Relaxed point defects in RuTeSe (P213)

Each is one defect in a periodic cell, named by the atoms that it adds and removes. Nearby atoms may have rearranged, and its site needn't be the most stable one. Unless it was free, the lattice is the bulk crystal's, which may come from another functional.

Ru in place of one Te atom (Ru17Se16Te15, charge -4), loosely relaxed in r2SCAN+rVV10:
48
Lattice="6.1915 -6.1915 -6.1915 6.1915 6.1915 -6.1915 6.1915 -6.1915 6.1915" pbc="T T T"
Se 10.059 -2.326 -8.533
Te 6.978 -2.309 -6.976
Te 13.153 -2.313 -6.992
Se 8.521 0.757 -6.971
Se 8.51 -5.425 -6.932
Ru 6.214 -6.161 -6.165
Ru 12.407 -6.156 -6.162
Ru 9.319 -3.154 -6.181
Ru 15.509 -3.158 -6.234
Ru 6.213 0.031 -6.161
Ru 9.304 3.047 -6.239
Se 5.454 -3.881 -5.426
Se 11.583 -3.893 -5.415
Te 10.063 -0.823 -5.401
Se 13.136 -6.979 -3.866
Se 6.97 -6.928 -3.878
Ru 8.495 -3.885 -3.883
Te 14.686 -3.905 -3.894
Se 6.972 -0.802 -3.891
Se 13.133 -0.785 -3.875
Te 8.504 2.297 -3.889
Ru 12.343 -3.082 -3.166
Ru 6.163 3.132 -3.153
Ru 9.241 -6.182 -3.064
Ru 15.441 -6.244 -3.079
Ru 6.204 -3.05 -3.144
Ru 9.229 -0.057 -3.082
Se 9.874 -2.505 -2.506
Se 10.056 -8.517 -2.326
Te 5.407 -5.384 -2.319
Te 11.576 -5.39 -2.31
Se 3.853 -2.318 -2.324
Te 5.4 0.787 -2.328
Te 11.573 0.766 -2.322
Se 8.5 -5.415 -0.8
Te 6.973 -2.301 -0.81
Te 13.139 -2.315 -0.811
Se 8.508 0.759 -0.783
Ru 9.286 -3.175 -0.051
Ru 6.213 -6.161 0.032
Te 10.051 -6.997 0.77
Se 5.41 -3.872 0.76
Se 11.605 -3.883 0.756
Te 3.867 -0.792 0.787
Te 10.054 -0.828 0.757
Te 8.491 -3.897 2.301
Ru 9.232 -6.236 3.129
Ru 6.149 -3.073 3.054

Ru in place of one Te atom (Ru17Se16Te15, charge +1, atomic moments summing to 1 μB), loosely relaxed in r2SCAN+rVV10:
48
Lattice="6.1915 -6.1915 -6.1915 6.1915 6.1915 -6.1915 6.1915 -6.1915 6.1915" pbc="T T T"
Se 10.044 -2.328 -8.531
Te 13.139 -2.332 -6.963
Se 8.532 0.746 -6.949
Ru 6.211 -6.162 -6.173
Ru 12.407 -6.162 -6.167
Ru 15.508 -3.145 -6.231
Ru 6.217 0.028 -6.162
Ru 9.322 3.047 -6.226
Ru 9.261 -3.212 -6.066
Se 11.633 -3.889 -5.417
Te 10.053 -0.78 -5.424
Se 13.126 -6.953 -3.854
Se 6.942 -6.914 -3.882
Te 14.734 -3.869 -3.863
Se 6.971 -0.767 -3.889
Se 13.134 -0.764 -3.857
Te 8.522 2.329 -3.868
Ru 8.584 -3.741 -3.809
Ru 6.337 -3.121 -3.199
Ru 12.377 -3.075 -3.153
Ru 15.444 -6.221 -3.065
Ru 9.2 -6.034 -3.118
Ru 3.065 -0.03 -3.066
Ru 9.243 -0.029 -3.079
Ru 6.169 3.132 -3.141
Se 10.044 -8.521 -2.362
Se 9.97 -2.401 -2.409
Te 5.439 -5.431 -2.341
Te 11.622 -5.401 -2.332
Se 3.858 -2.333 -2.335
Te 5.437 0.763 -2.345
Te 11.611 0.764 -2.347
Te 13.133 -8.525 -0.754
Se 8.512 -5.412 -0.764
Te 6.973 -2.327 -0.77
Te 13.143 -2.329 -0.776
Se 8.532 0.754 -0.767
Se 2.318 0.738 -0.749
Ru 6.22 -6.161 0.025
Ru 9.319 -3.164 -0.023
Se 11.646 -10.081 0.723
Te 10.042 -6.975 0.748
Se 5.442 -3.86 0.737
Se 11.634 -3.862 0.746
Te 3.849 -0.766 0.754
Te 10.045 -0.792 0.75
Te 8.533 -3.868 2.34
Ru 6.17 -3.054 3.049

Ru in place of one Te atom (Ru17Se16Te15, charge +3, atomic moments summing to 0.9 μB), loosely relaxed in r2SCAN+rVV10:
48
Lattice="6.1915 -6.1915 -6.1915 6.1915 6.1915 -6.1915 6.1915 -6.1915 6.1915" pbc="T T T"
Se 10.049 -2.327 -8.536
Te 13.143 -2.328 -6.963
Se 8.534 0.741 -6.949
Ru 6.208 -6.171 -6.18
Ru 12.405 -6.159 -6.167
Ru 15.516 -3.147 -6.232
Ru 6.218 0.029 -6.162
Ru 9.325 3.046 -6.224
Ru 9.234 -3.227 -6.011
Se 11.647 -3.898 -5.433
Te 10.053 -0.779 -5.427
Se 13.124 -6.951 -3.859
Se 6.928 -6.924 -3.891
Te 14.738 -3.863 -3.858
Se 6.96 -0.753 -3.899
Se 13.132 -0.762 -3.861
Te 8.528 2.318 -3.868
Ru 8.621 -3.738 -3.768
Ru 6.382 -3.131 -3.231
Ru 12.344 -3.063 -3.153
Ru 15.437 -6.222 -3.062
Ru 9.155 -5.965 -3.138
Ru 9.233 -0.06 -3.078
Ru 6.173 3.129 -3.138
Se 10.05 -8.533 -2.358
Se 10.022 -2.388 -2.371
Te 11.612 0.768 -2.36
Te 5.439 -5.429 -2.346
Te 11.626 -5.41 -2.333
Se 3.859 -2.336 -2.335
Te 5.43 0.763 -2.345
Te 13.13 -8.521 -0.767
Te 6.969 -2.323 -0.771
Te 13.152 -2.344 -0.78
Se 8.526 0.756 -0.763
Se 8.492 -5.417 -0.747
Se 2.312 0.732 -0.745
Ru 9.333 -3.156 -0.056
Ru 6.217 -6.157 0.021
Se 11.644 -10.087 0.719
Se 5.443 -3.86 0.733
Se 11.633 -3.862 0.746
Te 3.85 -0.77 0.749
Te 10.043 -6.973 0.754
Te 10.032 -0.787 0.759
Te 8.542 -3.865 2.342
Ru 6.169 -3.055 3.043
Ru 9.25 -6.223 3.132

Ru in place of one Te atom (Ru17Se16Te15, charge -1, atomic moments summing to 1.2 μB), loosely relaxed in r2SCAN+rVV10:
48
Lattice="6.1915 -6.1915 -6.1915 6.1915 6.1915 -6.1915 6.1915 -6.1915 6.1915" pbc="T T T"
Ru 9.265 -0.03 -9.261
Se 10.048 -2.326 -8.526
Te 6.962 -2.32 -6.958
Te 13.148 -2.323 -6.973
Se 8.537 0.755 -6.954
Se 8.517 -5.442 -6.927
Ru 6.216 -6.158 -6.171
Ru 12.412 -6.155 -6.166
Ru 15.511 -3.147 -6.226
Ru 6.225 0.037 -6.165
Ru 9.312 3.052 -6.231
Ru 9.289 -3.173 -6.12
Se 5.457 -3.879 -5.457
Te 10.051 -6.964 -5.414
Se 11.618 -3.885 -5.42
Te 10.058 -0.792 -5.414
Se 13.139 -6.955 -3.858
Se 6.953 -6.925 -3.882
Te 14.726 -3.871 -3.867
Se 6.978 -0.781 -3.887
Se 13.14 -0.764 -3.861
Te 8.517 2.316 -3.874
Ru 8.557 -3.796 -3.822
Ru 6.277 -3.085 -3.181
Ru 12.373 -3.075 -3.16
Ru 9.236 -6.119 -3.073
Ru 9.248 -0.032 -3.076
Ru 6.166 3.13 -3.146
Se 9.951 -2.436 -2.434
Se 10.05 -8.502 -2.349
Te 5.446 -5.412 -2.339
Te 11.611 -5.398 -2.324
Se 3.857 -2.324 -2.33
Te 5.424 0.773 -2.336
Te 11.606 0.773 -2.336
Se 8.517 -5.408 -0.774
Te 6.97 -2.316 -0.781
Te 13.141 -2.323 -0.786
Se 8.53 0.758 -0.774
Ru 6.22 -6.156 0.027
Ru 9.306 -3.159 -0.024
Se 5.432 -3.86 0.743
Se 11.626 -3.866 0.747
Te 10.054 -6.978 0.759
Te 10.054 -0.796 0.753
Te 8.522 -3.874 2.331
Ru 6.167 -3.053 3.044
Ru 9.249 -6.224 3.129

Ru in place of one Se atom (Ru17Se15Te16, charge +2), loosely relaxed in r2SCAN+rVV10:
48
Lattice="6.1915 -6.1915 -6.1915 6.1915 6.1915 -6.1915 6.1915 -6.1915 6.1915" pbc="T T T"
Ru 9.257 -0.06 -9.248
Se 10.033 -2.342 -8.564
Te 13.152 -2.311 -6.962
Se 8.549 -5.424 -6.946
Se 14.735 -5.436 -6.93
Se 8.542 0.763 -6.938
Te 6.959 3.907 -6.929
Ru 9.322 -3.125 -6.285
Ru 15.515 -3.137 -6.256
Ru 9.326 3.056 -6.247
Ru 6.245 -6.124 -6.138
Ru 12.431 -6.143 -6.147
Ru 6.233 0.058 -6.149
Se 11.632 -3.85 -5.456
Te 16.277 -6.942 -5.426
Te 10.075 -0.804 -5.432
Se 5.469 2.332 -5.436
Te 8.502 -3.867 -3.889
Te 14.709 -3.889 -3.883
Se 6.927 -0.753 -3.856
Te 8.527 2.318 -3.863
Se 6.958 -6.937 -3.837
Se 13.133 -6.941 -3.848
Ru 6.118 -3.042 -3.138
Ru 12.217 -2.973 -3.09
Ru 3.062 -0.058 -3.058
Ru 6.156 3.141 -3.147
Ru 9.27 -6.26 -3.046
Ru 9.309 -0.238 -2.987
Ru 9.987 -2.443 -2.411
Se 3.827 -2.343 -2.353
Se 10.049 -8.536 -2.342
Te 5.422 -5.409 -2.327
Te 11.606 -5.41 -2.308
Te 5.43 0.787 -2.325
Te 13.151 -8.504 -0.783
Se 8.538 -5.444 -0.754
Te 6.968 -2.296 -0.796
Ru 9.411 -3.097 -0.181
Ru 6.23 -6.14 0.047
Se 11.63 -10.027 0.746
Se 5.45 -3.845 0.739
Te 10.058 -6.967 0.766
Te 3.872 -0.78 0.77
Se 6.956 -6.932 2.334
Te 8.512 -3.888 2.315
Ru 6.147 -3.048 3.043
Te 5.447 -5.426 3.88

Ru in place of one Se atom (Ru17Se15Te16, charge +4), loosely relaxed in r2SCAN+rVV10:
48
Lattice="6.1915 -6.1915 -6.1915 6.1915 6.1915 -6.1915 6.1915 -6.1915 6.1915" pbc="T T T"
Ru 12.349 -3.042 -9.332
Ru 9.23 -0.041 -9.225
Se 10.042 -2.343 -8.525
Te 13.165 -2.302 -6.965
Se 8.534 -5.431 -6.919
Se 14.696 -5.421 -6.913
Te 6.985 -2.329 -6.944
Se 8.545 0.762 -6.922
Te 7.002 3.816 -6.937
Ru 9.361 -3.12 -6.218
Ru 12.421 -6.141 -6.136
Ru 6.236 0.046 -6.139
Se 11.678 -3.886 -5.469
Te 10.043 -6.953 -5.391
Te 16.187 -6.948 -5.38
Se 5.467 -3.868 -5.446
Te 10.072 -0.792 -5.449
Se 5.471 2.3 -5.422
Se 6.938 -6.912 -3.863
Te 14.72 -3.852 -3.853
Se 6.917 -0.727 -3.874
Se 13.128 -6.937 -3.835
Te 8.539 2.339 -3.835
Te 8.76 -3.657 -3.631
Ru 12.356 -9.21 -3.156
Ru 6.188 -3.009 -3.123
Ru 12.195 -3.015 -3.142
Ru 9.265 -6.207 -3.01
Ru 9.261 -0.199 -3.012
Ru 3.061 -0.037 -3.048
Se 3.858 -2.333 -2.35
Se 10.051 -8.521 -2.322
Te 5.433 -5.388 -2.337
Te 11.601 -5.428 -2.303
Te 5.419 0.798 -2.315
Ru 10.544 -1.829 -1.841
Te 6.929 -2.299 -0.784
Se 8.503 -5.462 -0.713
Ru 9.348 -3.143 -0.207
Ru 12.32 -0.058 -0.058
Ru 9.336 -9.332 -0.04
Ru 6.232 -6.131 0.047
Ru 3.153 -3.148 -0.035
Se 5.451 -3.842 0.744
Te 10.064 -6.976 0.781
Se 6.962 -6.924 2.306
Te 8.547 -3.862 2.327
Te 5.451 -5.372 3.802

Ru in place of one Se atom (Ru17Se15Te16, charge -2), loosely relaxed in r2SCAN+rVV10:
48
Lattice="6.1915 -6.1915 -6.1915 6.1915 6.1915 -6.1915 6.1915 -6.1915 6.1915" pbc="T T T"
Ru 12.36 -3.028 -9.321
Ru 9.289 -0.039 -9.242
Se 10.059 -2.326 -8.514
Te 13.175 -2.297 -6.956
Te 6.967 3.902 -6.963
Se 8.546 -5.404 -6.926
Se 14.739 -5.419 -6.931
Te 6.977 -2.295 -6.946
Se 8.553 0.779 -6.93
Ru 9.344 -3.11 -6.242
Ru 6.237 -6.132 -6.135
Ru 12.437 -6.133 -6.132
Ru 6.24 0.063 -6.13
Te 10.071 -6.959 -5.397
Se 5.463 -3.838 -5.416
Se 11.641 -3.848 -5.428
Te 10.083 -0.8 -5.373
Se 5.455 2.343 -5.423
Te 14.735 -3.881 -3.866
Te 8.524 2.326 -3.865
Se 6.977 -6.919 -3.836
Se 13.155 -6.937 -3.824
Se 6.947 -0.75 -3.849
Te 8.634 -3.756 -3.746
Ru 12.352 -9.232 -3.11
Ru 6.149 -3.024 -3.111
Ru 12.352 -3.038 -3.148
Ru 9.27 -6.237 -3.044
Ru 9.235 -0.068 -3.042
Ru 3.073 -0.038 -3.039
Se 10.055 -8.509 -2.334
Te 5.439 -5.385 -2.301
Te 11.59 -5.352 -2.296
Se 3.874 -2.316 -2.329
Ru 10.079 -2.287 -2.268
Te 5.435 0.809 -2.307
Se 8.533 -5.421 -0.757
Te 7.008 -2.283 -0.786
Ru 9.347 -3.148 -0.065
Ru 9.353 -9.318 -0.035
Ru 3.141 -3.109 -0.038
Ru 6.241 -6.134 0.066
Te 10.069 -6.964 0.786
Se 5.456 -3.833 0.774
Te 10.08 -0.782 0.776
Te 8.513 -3.882 2.338
Se 6.966 -6.947 2.354
Te 5.414 -5.414 3.892

Ru in place of one Se atom (Ru17Se15Te16, charge +1, atomic moments summing to 1 μB), loosely relaxed in r2SCAN+rVV10:
48
Lattice="6.1915 -6.1915 -6.1915 6.1915 6.1915 -6.1915 6.1915 -6.1915 6.1915" pbc="T T T"
Ru 9.26 -0.061 -9.245
Se 10.034 -2.344 -8.555
Te 13.151 -2.311 -6.965
Se 8.542 -5.424 -6.946
Se 14.736 -5.438 -6.938
Se 8.545 0.762 -6.936
Te 6.959 3.9 -6.935
Ru 9.32 -3.123 -6.281
Ru 15.514 -3.138 -6.252
Ru 6.239 -6.134 -6.139
Ru 12.429 -6.14 -6.147
Ru 6.232 0.06 -6.15
Se 11.628 -3.848 -5.46
Te 16.268 -6.947 -5.422
Te 10.071 -0.804 -5.42
Se 5.464 2.342 -5.445
Te 8.527 -3.864 -3.86
Te 14.715 -3.895 -3.885
Se 6.932 -0.761 -3.857
Te 8.529 2.314 -3.865
Se 6.956 -6.943 -3.841
Se 13.13 -6.942 -3.845
Ru 9.262 -6.264 -3.055
Ru 6.116 -3.038 -3.143
Ru 12.26 -2.983 -3.116
Ru 3.064 -0.058 -3.06
Ru 6.156 3.136 -3.143
Ru 9.282 -0.176 -3.014
Ru 10.021 -2.45 -2.38
Se 3.832 -2.344 -2.354
Se 10.047 -8.541 -2.348
Te 5.426 -5.41 -2.328
Te 11.599 -5.398 -2.312
Te 5.431 0.782 -2.328
Te 13.148 -8.501 -0.779
Se 8.534 -5.444 -0.757
Te 6.966 -2.292 -0.804
Ru 9.376 -3.098 -0.156
Ru 3.137 -3.133 -0.056
Ru 6.231 -6.139 0.047
Se 11.631 -10.033 0.742
Se 5.451 -3.842 0.742
Te 10.061 -6.967 0.763
Te 3.869 -0.779 0.766
Se 6.964 -6.932 2.334
Te 8.513 -3.889 2.32
Ru 6.149 -3.055 3.049
Te 5.435 -5.436 3.877

Ru in place of one Se atom (Ru17Se15Te16, charge +3, atomic moments summing to 0.9 μB), loosely relaxed in r2SCAN+rVV10:
48
Lattice="6.1915 -6.1915 -6.1915 6.1915 6.1915 -6.1915 6.1915 -6.1915 6.1915" pbc="T T T"
Ru 12.348 -3.038 -9.33
Ru 9.244 -0.04 -9.234
Se 10.043 -2.338 -8.527
Te 13.162 -2.302 -6.965
Se 8.541 -5.421 -6.911
Se 14.708 -5.423 -6.916
Te 6.981 -2.324 -6.946
Se 8.55 0.766 -6.929
Te 6.978 3.847 -6.939
Ru 9.36 -3.112 -6.211
Ru 12.426 -6.135 -6.134
Ru 6.24 0.048 -6.135
Se 11.668 -3.877 -5.467
Te 10.048 -6.952 -5.396
Te 16.215 -6.957 -5.404
Se 5.468 -3.855 -5.438
Te 10.074 -0.784 -5.439
Se 5.468 2.309 -5.426
Se 6.955 -6.908 -3.851
Te 14.73 -3.858 -3.858
Se 6.913 -0.729 -3.869
Se 13.133 -6.942 -3.833
Te 8.536 2.344 -3.839
Te 8.747 -3.656 -3.643
Ru 12.354 -9.22 -3.15
Ru 12.224 -3.03 -3.15
Ru 6.194 -3.008 -3.116
Ru 9.271 -6.207 -3.012
Ru 9.243 -0.178 -3.022
Ru 3.063 -0.04 -3.041
Se 10.051 -8.515 -2.329
Te 5.439 -5.39 -2.335
Te 11.611 -5.425 -2.299
Se 3.86 -2.333 -2.343
Te 5.421 0.8 -2.311
Ru 10.424 -1.957 -1.963
Te 6.942 -2.294 -0.776
Se 8.507 -5.466 -0.721
Ru 9.344 -3.158 -0.187
Ru 9.335 -9.323 -0.039
Ru 6.231 -6.131 0.048
Ru 3.144 -3.141 -0.034
Ru 12.367 -0.006 -0.008
Se 5.45 -3.841 0.746
Te 10.066 -6.971 0.782
Se 6.956 -6.93 2.317
Te 8.541 -3.872 2.338
Te 5.441 -5.4 3.831

Ru in place of one Se atom (Ru17Se15Te16, charge -1, atomic moments summing to 1.1 μB), loosely relaxed in r2SCAN+rVV10:
48
Lattice="6.1915 -6.1915 -6.1915 6.1915 6.1915 -6.1915 6.1915 -6.1915 6.1915" pbc="T T T"
Ru 12.358 -3.028 -9.32
Ru 9.28 -0.044 -9.233
Se 10.052 -2.328 -8.519
Te 13.174 -2.297 -6.953
Se 8.55 -5.409 -6.922
Se 14.746 -5.419 -6.934
Te 6.976 -2.295 -6.949
Se 8.552 0.78 -6.922
Te 6.974 3.907 -6.938
Ru 9.34 -3.111 -6.247
Ru 6.242 -6.13 -6.13
Ru 12.437 -6.128 -6.137
Ru 6.238 0.065 -6.126
Te 10.074 -6.956 -5.396
Te 16.272 -6.959 -5.412
Se 5.463 -3.833 -5.42
Se 11.647 -3.842 -5.435
Te 10.078 -0.793 -5.383
Se 5.464 2.348 -5.424
Te 14.738 -3.885 -3.866
Te 8.533 2.329 -3.856
Se 6.971 -6.919 -3.829
Se 13.149 -6.926 -3.828
Te 8.601 -3.796 -3.786
Se 6.951 -0.747 -3.842
Ru 12.35 -9.227 -3.117
Ru 6.148 -3.021 -3.113
Ru 12.324 -3.01 -3.119
Ru 9.263 -6.243 -3.038
Ru 9.247 -0.073 -3.04
Ru 3.071 -0.042 -3.034
Se 10.057 -8.512 -2.326
Te 5.434 -5.388 -2.305
Te 11.591 -5.359 -2.288
Ru 10.094 -2.358 -2.312
Se 3.865 -2.327 -2.333
Te 5.436 0.808 -2.311
Te 7.002 -2.278 -0.781
Se 8.539 -5.425 -0.747
Ru 9.362 -3.128 -0.074
Ru 9.348 -9.316 -0.032
Ru 3.15 -3.11 -0.039
Ru 6.24 -6.131 0.062
Te 10.069 -6.959 0.788
Se 5.461 -3.831 0.768
Te 8.519 -3.875 2.346
Se 6.964 -6.926 2.356
Te 5.428 -5.414 3.892

Ru in place of one Se atom (Ru17Se15Te16, charge -3, atomic moments summing to 0.9 μB), loosely relaxed in r2SCAN+rVV10:
48
Lattice="6.1915 -6.1915 -6.1915 6.1915 6.1915 -6.1915 6.1915 -6.1915 6.1915" pbc="T T T"
Ru 12.358 -3.027 -9.319
Ru 9.288 -0.045 -9.232
Se 10.059 -2.328 -8.513
Te 6.987 -2.278 -6.961
Te 13.185 -2.282 -6.972
Te 6.974 3.911 -6.968
Se 8.542 -5.394 -6.932
Se 14.727 -5.408 -6.942
Se 8.546 0.79 -6.936
Ru 9.346 -3.11 -6.237
Ru 6.24 -6.129 -6.133
Ru 12.438 -6.128 -6.133
Ru 6.242 0.068 -6.129
Te 10.087 -6.968 -5.387
Te 16.279 -6.966 -5.405
Se 11.634 -3.852 -5.417
Se 5.451 -3.84 -5.411
Te 10.097 -0.801 -5.369
Se 5.452 2.336 -5.405
Te 14.723 -3.898 -3.883
Se 6.96 -0.757 -3.856
Te 8.509 2.318 -3.884
Se 6.986 -6.93 -3.843
Se 13.164 -6.948 -3.835
Te 8.614 -3.777 -3.76
Ru 12.348 -9.23 -3.112
Ru 6.148 -3.025 -3.119
Ru 12.348 -3.032 -3.143
Ru 9.269 -6.235 -3.04
Ru 9.256 -0.07 -3.038
Ru 3.076 -0.041 -3.032
Se 10.06 -8.509 -2.325
Te 5.429 -5.377 -2.291
Te 11.585 -5.349 -2.282
Se 3.875 -2.316 -2.322
Ru 10.069 -2.319 -2.272
Te 5.425 0.818 -2.293
Se 8.533 -5.411 -0.757
Te 7.01 -2.27 -0.798
Ru 9.351 -3.123 -0.067
Ru 9.346 -9.318 -0.036
Ru 3.146 -3.106 -0.039
Ru 6.246 -6.13 0.064
Te 10.083 -6.972 0.8
Se 5.448 -3.845 0.786
Se 6.983 -6.954 2.341
Te 8.491 -3.902 2.331
Te 5.41 -5.404 3.901

Te in place of one Ru atom (Ru15Se16Te17, charge +2), loosely relaxed in r2SCAN+rVV10:
48
Lattice="6.1915 -6.1915 -6.1915 6.1915 6.1915 -6.1915 6.1915 -6.1915 6.1915" pbc="T T T"
Se 13.207 -0.891 -9.794
Ru 9.252 -0.044 -9.226
Se 10.037 -2.351 -8.532
Se 14.724 -5.413 -6.953
Te 7.02 3.679 -7.018
Te 13.107 -2.329 -6.942
Se 8.557 0.738 -6.938
Ru 12.426 -6.164 -6.152
Ru 9.339 -3.136 -6.24
Ru 15.474 -3.11 -6.249
Ru 6.236 0.053 -6.168
Te 6.293 -6.09 -6.102
Se 11.626 -3.878 -5.432
Te 10.052 -0.788 -5.429
Se 5.42 2.331 -5.414
Te 8.514 -3.887 -3.873
Te 14.706 -3.874 -3.872
Se 6.96 -0.771 -3.866
Te 8.511 2.305 -3.866
Se 13.124 -6.939 -3.843
Ru 12.353 -9.213 -3.165
Ru 12.351 -3.066 -3.154
Ru 6.149 -3.035 -3.143
Ru 9.25 -0.041 -3.074
Ru 6.132 3.091 -3.115
Ru 9.266 -6.241 -3.04
Se 3.853 -2.342 -2.359
Se 10.031 -2.343 -2.353
Se 10.033 -8.522 -2.35
Te 5.425 -5.407 -2.324
Te 11.612 -5.413 -2.335
Te 5.453 0.738 -2.345
Se 2.606 0.828 -0.894
Te 13.167 -8.493 -0.798
Se 8.526 -5.422 -0.761
Te 6.95 -2.323 -0.784
Ru 6.214 -6.147 0.046
Ru 3.152 -3.153 -0.046
Ru 9.298 -3.136 -0.05
Te 10.044 -6.941 0.72
Se 5.45 -3.854 0.728
Se 11.509 -9.792 0.803
Te 3.874 -0.793 0.771
Te 9.87 -0.835 0.829
Se 6.968 -6.963 2.338
Te 8.52 -3.882 2.309
Ru 9.287 -6.255 3.082
Te 5.374 -5.341 3.67

Te in place of one Ru atom (Ru15Se16Te17, charge +4), loosely relaxed in r2SCAN+rVV10:
48
Lattice="6.1915 -6.1915 -6.1915 6.1915 6.1915 -6.1915 6.1915 -6.1915 6.1915" pbc="T T T"
Se 13.211 -0.858 -9.779
Ru 9.254 -0.037 -9.219
Se 10.041 -2.344 -8.535
Se 14.723 -5.429 -6.95
Te 13.122 -2.327 -6.929
Se 8.553 0.732 -6.934
Ru 12.425 -6.157 -6.153
Ru 9.342 -3.152 -6.239
Ru 15.499 -3.139 -6.245
Ru 6.233 0.051 -6.163
Te 6.257 -6.128 -6.132
Se 11.638 -3.881 -5.442
Te 10.051 -0.795 -5.431
Te 8.524 -3.877 -3.869
Te 14.709 -3.875 -3.866
Se 6.96 -0.752 -3.872
Te 8.523 2.309 -3.869
Se 13.119 -6.938 -3.84
Ru 12.358 -9.22 -3.158
Ru 12.336 -3.065 -3.159
Ru 6.149 3.136 -3.151
Ru 6.157 -3.026 -3.148
Ru 9.25 -0.057 -3.058
Ru 9.25 -6.24 -3.049
Se 3.855 -2.333 -2.362
Se 10.029 -2.348 -2.354
Te 5.459 0.759 -2.35
Se 10.032 -8.524 -2.348
Te 5.41 -5.386 -2.31
Te 11.607 -5.421 -2.336
Se 2.598 0.828 -0.868
Te 13.169 -8.498 -0.796
Se 8.527 -5.424 -0.753
Te 13.22 -2.536 -0.839
Te 6.953 -2.317 -0.782
Ru 9.311 -3.141 -0.062
Ru 6.219 -6.147 0.049
Ru 3.152 -3.152 -0.045
Te 10.044 -6.944 0.733
Se 5.454 -3.847 0.723
Se 11.533 -9.812 0.813
Se 11.614 -3.872 0.752
Te 3.878 -0.798 0.774
Te 9.845 -0.848 0.844
Se 6.958 -6.957 2.327
Te 8.522 -3.871 2.314
Ru 9.248 -6.243 3.11
Te 5.358 -5.333 3.636

Te in place of one Ru atom (Ru15Se16Te17, charge +3, atomic moments summing to 0.9 μB), loosely relaxed in r2SCAN+rVV10:
48
Lattice="6.1915 -6.1915 -6.1915 6.1915 6.1915 -6.1915 6.1915 -6.1915 6.1915" pbc="T T T"
Se 13.211 -0.874 -9.784
Ru 9.247 -0.04 -9.224
Se 10.038 -2.346 -8.536
Se 14.723 -5.416 -6.951
Te 7.025 3.671 -7.024
Te 13.117 -2.326 -6.932
Se 8.552 0.734 -6.936
Ru 12.425 -6.158 -6.153
Ru 9.341 -3.141 -6.242
Ru 15.49 -3.12 -6.249
Ru 6.231 0.052 -6.164
Ru 9.345 3.036 -6.238
Te 6.273 -6.108 -6.115
Se 11.631 -3.877 -5.437
Te 10.051 -0.789 -5.429
Se 5.425 2.329 -5.425
Te 8.521 -3.882 -3.875
Te 14.708 -3.874 -3.874
Se 6.956 -0.765 -3.868
Te 8.517 2.308 -3.869
Se 13.117 -6.942 -3.843
Ru 12.346 -3.065 -3.156
Ru 6.156 -3.036 -3.141
Ru 9.245 -0.051 -3.065
Ru 6.143 3.113 -3.127
Ru 9.26 -6.241 -3.047
Se 10.037 -8.524 -2.352
Se 3.856 -2.341 -2.361
Se 10.031 -2.346 -2.356
Te 5.413 -5.401 -2.317
Te 11.611 -5.415 -2.336
Te 5.454 0.748 -2.348
Se 2.6 0.829 -0.879
Te 13.167 -8.495 -0.795
Se 8.525 -5.423 -0.761
Te 6.955 -2.318 -0.781
Ru 9.308 -3.141 -0.059
Ru 6.217 -6.146 0.049
Te 10.04 -6.938 0.728
Se 5.453 -3.849 0.726
Se 11.522 -9.801 0.81
Te 3.874 -0.797 0.768
Te 9.855 -0.841 0.835
Se 6.962 -6.959 2.334
Te 8.527 -3.881 2.309
Ru 6.171 -3.032 3.033
Ru 9.267 -6.252 3.1
Te 5.362 -5.341 3.654

Te in place of one Ru atom (Ru15Se16Te17, charge +5, atomic moments summing to 0.9 μB), loosely relaxed in r2SCAN+rVV10:
48
Lattice="6.1915 -6.1915 -6.1915 6.1915 6.1915 -6.1915 6.1915 -6.1915 6.1915" pbc="T T T"
Se 13.211 -0.866 -9.777
Ru 9.253 -0.039 -9.223
Se 10.042 -2.347 -8.54
Te 7.035 3.624 -7.031
Te 13.12 -2.323 -6.926
Se 8.556 0.729 -6.938
Ru 9.336 -3.153 -6.245
Ru 15.502 -3.148 -6.247
Ru 6.234 0.061 -6.162
Ru 12.433 -6.151 -6.148
Te 6.263 -6.128 -6.131
Se 11.639 -3.879 -5.434
Te 10.053 -0.792 -5.432
Te 8.527 -3.878 -3.871
Te 14.711 -3.875 -3.867
Se 6.964 -0.755 -3.87
Te 8.527 2.308 -3.873
Se 13.115 -6.935 -3.838
Ru 12.361 -9.22 -3.153
Ru 6.154 -3.039 -3.159
Ru 9.243 -6.242 -3.052
Ru 12.34 -3.06 -3.146
Ru 9.248 -0.06 -3.057
Ru 6.151 3.126 -3.15
Se 10.031 -8.525 -2.352
Se 3.855 -2.335 -2.363
Se 10.028 -2.347 -2.356
Te 5.406 -5.396 -2.305
Te 11.599 -5.421 -2.333
Te 5.462 0.749 -2.347
Se 2.622 0.826 -0.869
Te 13.172 -8.497 -0.798
Se 8.521 -5.424 -0.759
Te 6.951 -2.312 -0.784
Se 8.524 0.764 -0.771
Ru 9.321 -3.145 -0.061
Ru 3.157 -3.149 -0.047
Ru 6.221 -6.142 0.05
Te 10.04 -6.933 0.734
Se 5.456 -3.845 0.723
Se 11.513 -9.765 0.825
Se 11.604 -3.861 0.762
Te 3.888 -0.799 0.778
Te 9.83 -0.847 0.843
Se 6.957 -6.957 2.32
Te 8.523 -3.871 2.316
Ru 9.242 -6.246 3.116
Te 5.358 -5.336 3.63
